Relaxed structures: HfSr on amorphous ZrO2

The learned potential PET-MAD made the oxide and the electrode by melting and quenching. DFT then relaxed the atoms toward forces of 0.1 eV/Å.

A periodic stack of oxide and electrode (Hf16O84Sr15Zr42), relaxed in r2SCAN:
157
Lattice="10.5 0 0 0 10.5 0 0 0 24.9888" pbc="T T T"
O 0.485 0.928 0.244
Zr 7.666 2.816 0.239
O 8.959 4.514 0.205
O 4.608 10.391 0.248
Zr 1.42 5.983 0.44
Zr 3.858 8.508 0.383
Zr 1.85 2.465 0.581
O 5.753 2.048 0.73
O 8.247 0.885 0.824
O 6.765 8.739 0.77
O 6.444 4.584 0.919
O 4.766 6.695 1.092
O 2.021 7.756 1.186
O 7.957 6.708 1.516
Zr 4.672 3.948 1.603
O 2.366 4.534 1.677
O 3.291 1.657 1.822
O 9.348 9.285 1.788
Zr 9.867 0.914 2.122
Zr 5.065 0.604 2.215
O 8.545 2.918 2.215
Zr 8.832 5.029 2.241
O 0.132 6.055 2.166
O 0.859 2.333 2.431
O 4.173 9.046 2.402
Zr 7.529 8.459 2.674
O 1.04 10.149 2.944
O 5.421 2.669 3.023
Zr 0.474 8.197 2.982
Zr 4.154 7.14 3.288
O 6.636 10.22 3.344
O 4.389 5.047 3.428
O 6.197 7.238 3.529
Zr 2.24 1.192 3.677
Zr 1.48 4.719 3.691
O 2.06 6.91 3.678
O 7.519 4.802 3.911
O 10.074 4.25 4.036
O 9.068 8.025 3.996
O 9.361 1.146 4.108
O 4.151 0.687 4.24
O 2.705 3.163 4.204
Zr 8.263 2.824 4.381
Zr 4.703 3.332 4.825
Zr 6.722 6.218 5.239
O 6.508 2.068 5.297
O 4.096 7.335 5.295
Zr 6.342 10.423 5.442
O 1.508 1.058 5.554
O 1.733 5.305 5.695
Zr 1.958 7.354 5.783
O 6.761 8.346 5.889
O 5.626 4.769 6.092
Zr 9.062 8.334 6.087
O 8.425 6.304 6.203
O 8.906 2.783 6.269
O 8.185 10.409 6.348
Zr 10.13 0.933 6.42
O 4.014 2.638 6.642
Sr 10.139 4.715 6.769
O 2.591 9.164 6.763
Zr 3.098 0.82 6.938
O 5.158 10.492 7.058
O 0.241 7.447 7.167
Sr 6.735 3.123 7.59
Sr 4.695 8.107 7.609
Hf 1.041 9.291 8.113
Sr 3.122 4.366 8.15
Sr 7.33 10.255 8.743
Hf 0.861 1.523 9.241
Hf 10.324 6.883 9.312
Hf 8.281 5.074 10.587
Hf 10.06 9.775 10.725
Sr 3.655 0.65 10.826
Hf 0.43 3.876 10.765
Hf 1.918 8.142 10.815
Hf 8.608 2.125 10.899
Hf 7.973 7.844 11.015
Hf 10.476 6.408 12.15
Sr 4.85 7.194 12.433
Hf 0.218 1.299 12.746
Hf 8.031 10.286 12.752
Sr 5.986 3.002 12.913
Hf 9.274 4.003 13.181
Hf 8.023 6.91 13.675
Hf 10.369 8.867 13.667
Sr 2.286 4.249 13.75
Sr 3.375 10.358 14.873
Hf 10.049 6.121 15.218
Sr 9.043 1.959 16.105
Sr 7.211 9.146 16.152
Sr 6.368 5.044 16.367
Sr 2.681 7.011 17.136
Sr 2.389 3.135 17.459
O 7.663 0.611 17.811
O 7.612 3.297 17.849
O 4.832 3.693 17.829
Zr 6.045 1.91 18.232
O 4.973 6.683 18.452
O 7.371 8.565 18.53
O 2.581 5.089 18.936
O 9.201 5.752 18.997
O 1.102 7.385 19.08
Zr 4.928 8.742 19.17
O 5.065 0.307 19.269
O 0.136 3.608 19.306
O 0.19 10.469 19.313
Zr 4.57 4.969 19.392
Zr 8.589 10.194 19.413
Zr 8.53 3.865 19.53
O 2.522 2.122 19.602
Zr 7.754 7.046 19.77
Zr 0.762 5.562 19.899
Zr 1.627 9.112 19.934
O 8.974 1.773 20.046
O 5.521 2.771 20.141
O 6.77 5.158 20.067
Zr 0.659 1.825 20.493
O 9.032 8.319 20.663
O 3.6 8.416 20.705
Zr 3.99 1.302 20.751
O 6.175 7.922 20.826
O 7.362 10.465 20.946
O 2.099 0.362 21.347
O 4.354 5.18 21.504
O 8.168 3.577 21.594
O 9.7 5.743 21.595
O 1.911 5.846 21.586
O 1.084 8.374 21.835
O 0.936 3.386 21.915
Zr 6.111 4.134 21.979
O 10.175 0.795 22.114
Zr 8.231 1.514 22.113
O 4.04 2.768 22.233
O 4.866 0.189 22.343
Zr 2.978 7.482 22.395
Zr 6.255 9.144 22.416
Zr 9.776 7.614 22.546
Zr 2.703 4.261 22.771
Zr 9.861 4.359 23.235
O 6.481 2.52 23.258
O 6.67 5.404 23.337
O 7.422 0.069 23.437
O 7.837 7.94 23.449
Zr 1.186 10.455 23.355
O 5.024 7.916 23.624
O 9.063 2.526 23.744
O 2.584 8.973 23.787
O 10.167 9.132 23.927
O 2.574 1.337 23.952
Zr 4.666 1.566 23.989
O 2.897 6.048 23.952
O 10.442 6.309 24.013
O 1.143 4.031 24.331
O 3.769 3.45 24.699
Zr 8.425 9.563 24.861
Zr 6.523 6.589 24.968

A periodic stack of oxide and electrode (Hf16O84Sr15Zr42), relaxed in r2SCAN:
157
Lattice="10.5 0 0 0 10.5 0 0 0 24.7911" pbc="T T T"
O 4.589 2.58 0.026
Zr 3.001 3.795 0.001
Zr 7.002 5.839 0.415
Zr 3.435 7.465 0.381
Zr 8.555 9.406 0.452
O 2.53 0.686 0.685
O 8.551 2.39 0.807
Zr 9.812 4.139 0.779
O 4.983 6.227 0.77
O 4.586 9.137 0.751
O 1.095 2.877 0.909
O 1.72 8.509 0.951
Zr 6.464 2.335 1.202
O 7.044 8.001 1.233
O 10.368 0.166 1.257
O 9.57 7.98 1.423
O 6.205 4.236 1.678
O 0.8 5.174 1.705
O 5.204 0.881 1.801
O 8.491 5.361 1.883
O 3.296 4.122 2.043
O 7.763 10.39 1.998
Zr 0.732 7.088 2.172
Zr 1.783 10.158 2.257
Zr 5.815 9.518 2.398
O 3.061 6.958 2.49
Zr 9.315 1.368 2.656
Zr 4.819 5.576 2.782
O 9.791 3.331 2.893
Zr 1.628 3.379 3.017
Zr 7.977 7.201 3.011
O 7.341 2.162 3.223
O 0.984 1.273 3.41
O 3.485 9.875 3.405
Zr 7.633 4.228 3.553
O 5.67 7.795 3.644
O 9.953 6.701 3.672
O 1.202 8.588 3.698
O 5.64 4.175 4.091
O 3.205 2.593 4.346
O 5.934 10.48 4.328
O 1.247 4.603 4.519
Zr 3.141 7.757 4.479
O 9.147 0.842 4.605
O 3.881 5.867 4.725
O 7.682 5.935 4.671
O 8.271 8.546 4.692
Zr 3.877 0.803 4.952
Zr 7.273 1.462 5.348
Zr 10.226 7.829 5.301
Zr 6.336 8.714 5.588
O 7.851 3.434 5.698
Zr 4.368 4.035 5.678
Zr 0.266 1.018 5.877
O 1.712 7.163 5.863
O 4.209 8.852 5.864
O 5.176 2.006 6.07
O 2.394 0.64 6.307
Zr 1.023 4.93 6.394
O 0.036 9.543 6.4
Zr 7.554 5.544 6.635
O 9.8 6.243 6.599
O 6.84 10.353 6.726
O 0.423 2.965 6.751
O 5.68 4.886 6.955
O 7.071 7.47 7.023
O 2.864 4.376 7.122
Sr 2.23 8.996 7.583
Sr 8.606 9.416 8.072
Sr 8.864 2.757 8.198
Sr 5.292 0.781 8.442
Sr 1.961 2.545 8.797
Sr 4.535 5.571 8.98
Sr 9.739 6.418 9.95
Hf 2.372 8.132 10.863
Hf 7.412 4.135 10.977
Hf 0.079 10.242 10.987
Hf 5.515 8.682 11.162
Hf 7.513 0.85 11.255
Hf 9.811 2.773 11.656
Hf 3.263 0.028 11.772
Hf 4.997 2.627 11.79
Sr 2.256 5.214 12.435
Hf 8.113 8.398 12.681
Hf 6.026 5.862 12.833
Hf 8.938 5.352 13.212
Hf 0.852 8.728 13.308
Hf 5.777 0.095 13.527
Hf 9.296 0.483 13.473
Hf 7.288 2.856 13.516
Hf 3.825 8.154 13.497
Sr 1.943 1.961 13.886
Sr 6.762 6.908 16.095
Sr 1.547 6.181 16.293
Sr 4.729 2.848 16.374
Sr 9.644 3.062 16.383
Sr 8.39 10.178 16.495
Sr 1.842 9.891 16.662
O 10.379 0.803 17.57
O 7.53 5.462 17.964
O 0.225 4.574 18.196
O 1.58 7.753 18.266
O 3.883 9.42 18.261
O 2.981 2.249 18.394
O 3.412 5.451 18.408
O 5.51 7.32 18.444
O 5.664 3.319 18.6
O 7.61 0.404 18.764
O 8.598 2.816 18.924
Zr 2.041 3.907 18.885
Zr 5.677 5.33 19.027
Zr 6.066 9.381 19.133
Zr 3.527 7.521 19.161
Zr 8.903 4.882 19.28
Zr 3.287 0.522 19.437
Zr 9.734 1.1 19.366
O 5.29 0.715 19.742
Zr 6.776 2.108 19.78
Zr 0.465 8.11 19.948
O 9.665 9.637 19.996
O 0.717 2.36 20.121
O 9.655 6.58 20.107
O 1.77 9.869 20.118
O 7.044 4.868 20.438
O 4.554 8.674 20.628
O 2.269 4.387 20.814
O 4.67 5.899 20.866
O 2.201 7.438 20.92
O 7.112 8.845 20.861
O 8.501 1.163 21.328
O 9.362 4.31 21.366
O 6.464 2.647 21.749
Zr 0.697 3.431 21.86
Zr 2.838 9.418 21.929
Zr 8.757 9.655 21.914
O 10.088 8.116 22.128
Zr 2.908 5.875 22.239
Zr 5.971 4.606 22.253
Zr 9.523 6.138 22.359
Zr 5.792 8.286 22.387
O 0.838 5.461 22.545
O 4.681 10.019 22.916
O 4.145 4.438 23.014
O 6.628 6.43 23.034
O 1.619 10.477 23.04
O 3.856 7.608 23.065
Zr 7.958 2.114 23.214
O 1.991 2.715 23.301
O 7.509 8.922 23.425
O 9.956 2.829 23.519
O 9.322 0.239 23.665
O 7.058 3.911 23.931
O 6.636 1.038 24.296
Zr 0.721 1.208 24.308
O 9.086 5.679 24.257
O 2.525 5.788 24.372
Zr 4.439 0.55 24.633
